Relaxed structures: Fm-3m HoAs(100) on P4/nmm LaCuOSe(102)

3 cells of HoAs(100) on 1 of LaCuOSe(102), with [011] along [010]; the film is strained by −0.8% and −2.6% in the plane and +0.7% along its normal. The learned potential PET-MAD placed the film on the substrate, for up to three pairs of terminations. DFT then relaxed up to 6 Å on each side of the interface, with the rest of the substrate held and the rest of the film rigid, and the same atoms of each slab alone.

The interface (12 As, 14 Cu, 12 Ho, 14 La, 14 O and 14 Se atoms), relaxed in r2SCAN+rVV10:
80
Lattice="4.0426 0 0 0 11.9122 0 0 0 44.8" pbc="T T F"
O 0 1.399 7.224
Se 4.042 9.895 7.582
Cu 0.002 7.51 7.742
La 4.041 3.62 7.9
La 2.017 0.488 7.972
Se 2.021 6.237 7.979
O 2.021 2.746 8.668
Cu 2.023 8.868 8.667
Cu 0.005 10.063 10.047
O 4.042 4.103 10.151
Se 0.002 0.611 10.606
La 4.042 6.408 10.774
La 2.019 3.207 11.021
Se 2.024 8.999 11.132
O 2.022 5.494 11.604
Cu 2.024 11.438 11.585
Cu 0 0.937 13.082
O 0 6.893 13.082
Se 0 3.389 13.568
La 0 9.172 13.727
La 2.021 5.986 13.92
Se 2.021 11.77 14.079
Cu 2.021 2.309 14.566
O 2.021 8.265 14.566
Cu 0 3.681 16.05
O 0 9.637 16.05
Se 0 6.133 16.537
La 0 0.004 16.696
La 2.021 8.729 16.889
Se 2.021 2.601 17.048
Cu 2.021 5.053 17.535
O 2.021 11.009 17.535
O 0 0.469 19.019
Cu 0 6.425 19.019
Se 0 8.876 19.506
La 0 2.748 19.665
La 2.021 11.473 19.858
Se 2.021 5.345 20.017
O 2.021 1.84 20.504
Cu 2.021 7.797 20.504
O 4.029 3.223 21.994
Cu 0.054 9.156 22.009
Se 0.035 11.624 22.434
La 0.01 5.522 22.599
La 2.003 2.305 22.827
Se 2.069 8.084 23.015
O 2.016 4.612 23.434
Cu 2.069 10.528 23.399
Cu 0.032 11.853 24.886
O 0.06 6.022 24.952
Se 3.557 2.336 25.585
La 2.061 5.062 25.723
La 0.143 8.266 25.727
Se 2.08 10.787 25.878
Cu 1.488 1.259 26.595
O 2.193 7.291 26.592
As 0.403 4.98 28.618
As 0.474 1.026 28.814
Ho 2.365 7.047 28.772
As 0.355 9.003 28.805
Ho 2.416 10.964 28.779
Ho 2.493 2.978 28.902
Ho 0.447 1.016 31.692
As 2.458 3.025 31.702
Ho 0.425 5.02 31.658
As 2.44 6.983 31.704
Ho 0.417 8.972 31.676
As 2.453 10.957 31.694
As 0.432 1.031 34.558
Ho 2.454 3.016 34.589
As 0.432 5.002 34.558
Ho 2.454 6.987 34.589
As 0.432 8.973 34.558
Ho 2.454 10.958 34.589
Ho 0.432 1.034 37.401
Ho 0.432 5.005 37.401
Ho 0.432 8.976 37.401
As 2.454 3.019 37.556
As 2.454 6.989 37.556
As 2.454 10.96 37.556

The strained slab of Fm-3m HoAs(100) alone (12 As and 12 Ho atoms), relaxed in r2SCAN+rVV10:
24
Lattice="4.0426 0 0 0 11.9122 0 0 0 22.4" pbc="T T F"
As 0.441 1.037 6.803
As 0.441 5.008 6.803
As 0.441 8.978 6.803
Ho 2.462 3.022 6.974
Ho 2.462 6.993 6.974
Ho 2.462 10.964 6.974
Ho 0.442 1.035 9.746
Ho 0.442 5.006 9.746
Ho 0.442 8.977 9.746
As 2.463 3.021 9.789
As 2.463 6.992 9.789
As 2.463 10.962 9.789
As 0.442 1.033 12.643
As 0.442 5.003 12.643
As 0.442 8.974 12.643
Ho 2.465 3.018 12.674
Ho 2.465 6.989 12.674
Ho 2.465 10.959 12.674
Ho 0.442 1.036 15.486
Ho 0.442 5.006 15.486
Ho 0.442 8.977 15.486
As 2.465 3.02 15.641
As 2.465 6.991 15.641
As 2.465 10.962 15.641
